Relaxed surfaces of CuPSe2 (C2/c)

Miller indices refer to the conventional cell with roughly a = 15.7 Å, b = 7.3 Å, c = 6.2 Å, beta = 103.6°. A slab's termination, or an adsorbate's site, needn't be the most stable one. Unless it was free, the lattice is the bulk crystal's, which may come from another functional.

A (100) slab (8 Cu, 8 P and 16 Se atoms), relaxed in r2SCAN+rVV10:
32
Lattice="6.1844 0 0 0 7.3025 0 0 0 26.247" pbc="T T F"
Se 4.628 1.002 7.057
Se 1.739 2.818 7.143
Se 4.831 4.484 7.143
Se 1.536 6.3 7.057
Cu 0.593 0.916 8.161
Cu 3.685 6.387 8.161
P 3.785 2.692 8.252
P 0.693 4.61 8.252
P 0.587 0.955 10.341
P 3.68 6.348 10.341
Cu 3.783 2.734 10.437
Cu 0.691 4.568 10.437
Se 2.635 0.835 11.452
Se 5.931 2.651 11.539
Se 2.839 4.652 11.539
Se 5.727 6.468 11.452
Se 3.345 2.651 14.708
Se 0.253 4.652 14.708
Se 0.457 0.835 14.795
Se 3.55 6.468 14.795
Cu 5.494 2.734 15.81
Cu 2.402 4.568 15.81
P 2.505 0.955 15.906
P 5.597 6.348 15.906
P 5.491 2.692 17.995
P 2.399 4.61 17.995
Cu 2.499 0.916 18.086
Cu 5.592 6.387 18.086
Se 1.353 2.818 19.104
Se 4.445 4.484 19.104
Se 4.648 1.002 19.19
Se 1.556 6.3 19.19
